Relaxed surfaces of As2Si3H6 (I213)

Miller indices refer to the conventional cell with roughly a = 10.6 Å. A slab's termination, or an adsorbate's site, needn't be the most stable one. Unless it was free, the lattice is the bulk crystal's, which may come from another functional.

A (100) slab (8 As, 24 H and 12 Si atoms), relaxed in r2SCAN with the first 18 atoms held:
44
Lattice="10.259 0 0 0 10.259 0 0 0 26.2507" pbc="T T F"
H 8.249 6.185 11.147
H 4.074 7.108 11.115
H 6.185 8.281 11.115
H 2.01 9.203 11.147
H 8.281 2.01 12.069
H 1.978 3.119 12.069
As 4.271 0.859 12.267
As 5.988 4.271 12.267
Si 2.565 2.252 13.125
Si 7.694 2.878 13.125
As 0.859 0.859 13.984
As 9.4 4.271 13.984
H 7.108 2.01 14.181
H 3.151 3.119 14.181
H 7.14 6.185 15.104
H 1.056 7.108 15.136
H 9.203 8.281 15.136
H 3.119 9.203 15.104
H 3.518 6.561 6.844
Si 3.77 6.76 8.292
As 6.148 6.369 8.738
As 4.157 9.163 8.74
H 2.743 6.07 9.11
H 2.032 1.012 9.913
H 8.121 4.135 9.857
H 6.166 1.985 9.996
H 4.063 3.17 10.019
Si 5.149 7.764 10.288
Si 7.286 5.178 10.514
Si 2.877 10.192 10.493
Si 5.121 2.571 10.877
Si 10.25 2.559 15.373
Si 2.157 10.211 15.737
Si 8.006 5.196 15.758
Si 0.02 7.625 15.962
H 9.193 1.959 16.232
H 1.036 3.144 16.255
H 7.161 4.117 16.338
H 2.991 0.994 16.393
H 7.872 9.319 17.14
As 9.287 6.225 17.51
As 1.019 9.02 17.512
Si 8.9 8.629 17.958
H 8.647 8.828 19.407

A (110) slab (16 As, 48 H and 24 Si atoms), relaxed in r2SCAN with the first 34 atoms held:
88
Lattice="8.8845 0 0 -2.9615 16.7529 0 0 0 28.3884" pbc="T T F"
H 7.191 1.226 11.254
H 1.268 9.602 11.254
As -0.496 6.983 11.498
As 2.466 15.36 11.498
H 2.912 5.919 12.038
H 5.874 14.295 12.038
H 5.332 7.591 12.06
H -0.591 15.967 12.06
Si 5.742 4.06 12.491
Si -0.181 12.437 12.491
As 4.449 2.094 12.713
H 7.191 3.792 12.69
As -1.474 10.471 12.713
H 1.268 12.168 12.69
H 5.295 5.037 13.519
H -0.628 13.414 13.519
H 7.191 1.265 14.194
H 1.268 9.641 14.194
Si 5.742 1.303 14.526
Si -0.181 9.679 14.526
H -0.628 8.3 14.858
H 2.334 16.677 14.858
H 2.37 2.969 15.533
H 5.332 11.346 15.533
As 5.427 2.786 16.34
As -0.496 11.162 16.34
H 2.912 0.766 16.362
H 5.874 9.143 16.362
Si 3.142 2.222 16.561
Si 6.104 10.598 16.561
H -0.049 3.786 16.992
H 2.334 5.509 17.015
H 2.912 12.162 16.992
H 5.295 13.886 17.015
H 2.204 6.396 6.037
H 4.393 5.799 6.936
Si 2.932 5.847 7.214
H -0.589 7.157 8.253
H 2.566 15.95 8.314
Si 3.492 12.589 8.497
H 2.309 13.719 8.486
As 5.257 14.359 8.702
H -0.034 4.956 9.092
As 2.441 7.013 9.146
Si 0.153 6.414 9.305
Si 3.13 14.982 9.291
H 5.873 7.978 9.737
H -0.057 16.34 9.735
H 5.291 1.328 9.769
H -0.621 9.682 9.752
H 3.251 12.436 9.99
As 5.437 4.894 10.295
As -0.501 13.25 10.307
H 2.364 4.117 10.516
Si 3.162 5.357 10.685
Si 6.075 13.533 10.763
Si 6.106 7.08 10.9
Si 0.162 15.435 10.896
H 5.553 12.163 10.986
Si 5.739 0.932 11.13
Si -0.181 9.305 11.123
As 8.397 0.689 17.518
As 2.476 9.085 17.541
H -0.582 8.29 17.795
H 2.367 16.656 17.767
Si 6.118 1.154 17.918
Si 0.194 9.551 17.93
Si 0.177 2.868 18.141
Si 3.154 11.267 18.153
Si 2.78 5.104 18.374
Si 5.734 13.514 18.391
H 4.233 5.394 18.495
H -1.69 13.79 18.479
As 2.46 2.792 18.75
As 5.435 11.186 18.75
H 5.886 1.709 19.277
H 8.284 3.373 19.304
H -0.04 10.112 19.287
H 2.373 11.773 19.312
Si 2.828 8.234 19.717
Si 5.807 16.561 19.707
H -1.617 16.289 19.778
As 1.478 6.302 19.943
H 4.274 7.933 19.864
As 4.485 14.672 19.997
H 8.429 0.844 20.72
H 2.436 9.217 20.762
H 2.308 5.78 21.104

A (211) slab (12 As, 36 H and 18 Si atoms), relaxed in r2SCAN with the first 25 atoms held:
66
Lattice="8.8845 0 0 0 14.5084 0 0 0 26.0613" pbc="T T F"
H 1.268 3.605 10.739
H 2.912 7.906 10.745
H 2.37 10.229 11.128
H 5.332 6.447 11.561
Si 3.142 9.068 11.645
As 8.389 7.254 11.745
As 5.427 9.667 11.735
Si 6.104 7.475 12.309
As 7.41 3.627 12.436
H 8.835 10.207 12.8
H 8.257 0.675 13.209
Si 8.704 5.441 13.228
H 1.268 2.168 13.305
H 1.268 5.109 13.266
Si 0.181 8.846 13.356
Si 8.704 2.035 13.611
H 2.334 11.688 13.681
H 5.874 7.277 13.764
As 2.466 8.469 13.829
H 8.257 5.773 14.607
H 8.293 8.713 14.62
Si 2.781 10.66 14.658
H 5.874 0.652 14.933
H 4.23 10.859 14.927
H 5.332 2.975 15.316
As 2.059 1.815 6.626
H 7.908 2.697 6.906
Si 0.115 1.953 7.594
As 5.223 14.502 7.808
Si 2.956 0.482 8.349
As 4.302 10.831 8.3
H 2.275 13.671 8.463
H 5.775 2.898 8.988
H 5.559 7.997 8.988
H 7.215 9.749 9.179
Si 6.052 1.499 9.414
Si 5.781 9.412 9.392
Si 5.241 12.699 9.353
H 8.229 4.387 9.493
H 2.902 1.128 9.691
As 8.39 1.152 9.704
H 6.646 12.492 9.807
Si 8.709 3.375 10.47
H 4.44 13.07 10.557
H 5.462 1.294 10.763
H 8.288 13.687 15.725
Si 6.121 1.821 15.814
As 2.46 0.001 15.926
As 8.401 2.401 15.933
Si 0.172 0.197 16.486
As 1.501 10.896 16.634
H 2.904 2.971 16.965
H 4.189 9.263 17.385
H 4.275 12.38 17.394
Si 2.821 12.692 17.4
Si 3.099 1.61 17.525
H 2.162 7.956 17.599
Si 2.769 9.292 17.814
H 8.822 14.493 17.94
As 5.385 1.188 17.977
H 2.351 1.5 18.805
H 2.421 13.029 18.793
Si 5.857 3.183 19.049
H 7.318 3.363 19.277
H 2.705 9.625 19.26
H 5.131 3.277 20.347

A (301) slab (16 As, 48 H and 24 Si atoms), relaxed in r2SCAN with the first 29 atoms held:
88
Lattice="10.259 0 0 5.1295 16.2209 0 0 0 26.7577" pbc="T T F"
Si 10.259 16.122 11.292
H 8.281 5.87 11.361
As 4.271 7.024 11.538
Si 7.381 2.433 11.806
As 9.4 14.063 12.074
Si 5.129 4.965 12.32
H 13.41 15.218 12.251
H 1.978 0.049 12.602
H 8.249 3.249 12.696
H 4.074 4.135 12.958
As 5.988 1.079 13.153
H 12.269 8.487 13.206
H 6.185 5.247 13.329
Si 7.694 15.113 13.329
Si 2.878 7.299 13.428
H 6.185 9.352 13.528
Si 12.824 15.707 13.527
H 2.01 6.112 13.651
As 5.988 13.52 13.704
H 4.074 10.464 13.899
H 8.249 11.349 14.16
H 12.237 14.55 14.255
Si 5.129 9.634 14.536
H 8.281 15.602 14.605
As 9.4 0.536 14.783
Si 7.381 12.166 15.05
As 4.271 7.575 15.318
H 8.281 8.729 15.495
Si 5.129 14.698 15.565
H 11.987 11.018 6.715
H 11.207 5.872 6.987
As 10.869 10.138 7.247
H 9.12 7.03 7.37
H 3.068 8.188 7.714
Si 7.119 3.79 7.796
Si 10.155 6.168 7.997
H 7.213 2.318 8.18
As 8.418 12.78 8.274
Si 12.353 8.887 8.595
As 9.321 4.132 8.861
H 3.254 5.477 8.987
Si 10.373 11.664 8.999
H 11.498 12.617 9.191
H 7.151 6.503 9.344
H 13.11 9.72 9.567
Si 6.781 11.684 9.805
As 11.041 7.376 9.851
H 7.21 15.176 9.982
Si 7.758 5.368 10.085
Si 2.598 5.921 10.246
Si 7.97 13.918 10.211
H 10.16 10.908 10.26
H 11.304 15.832 10.275
As 6.009 3.788 10.46
H 6.507 13.111 10.561
H 4.07 0.739 10.671
H 8.239 1.603 10.923
H 7.77 11.342 10.909
H 2.101 4.718 10.966
H 12.236 9.774 15.844
H 8.248 12.995 15.93
H 7.909 3.351 16.064
H 14.325 13.868 16.188
H 6.588 1.607 16.325
As 5.995 10.811 16.4
H 10.346 3.475 16.546
Si 7.983 0.698 16.649
Si 12.793 8.593 16.557
H 6.169 14.993 16.586
As 11.085 6.983 16.823
Si 7.685 9.197 16.775
H 12.282 15.703 16.857
H 2.954 4.674 17.001
Si 6.921 2.984 17.161
H 7.053 8.036 17.455
H 1.347 1.722 17.639
Si 10.54 2.742 17.823
H 3.083 9.045 17.863
Si 2.261 5.52 18.008
As 9.422 10.165 18.057
As 8.539 1.753 18.607
Si 10.22 8.041 18.748
H 3.287 6.27 18.781
H 9.133 7.194 19.3
H 8.522 10.297 19.274
As 11.189 4.282 19.515
H 11.251 8.239 19.801
H 2.107 3.423 19.941
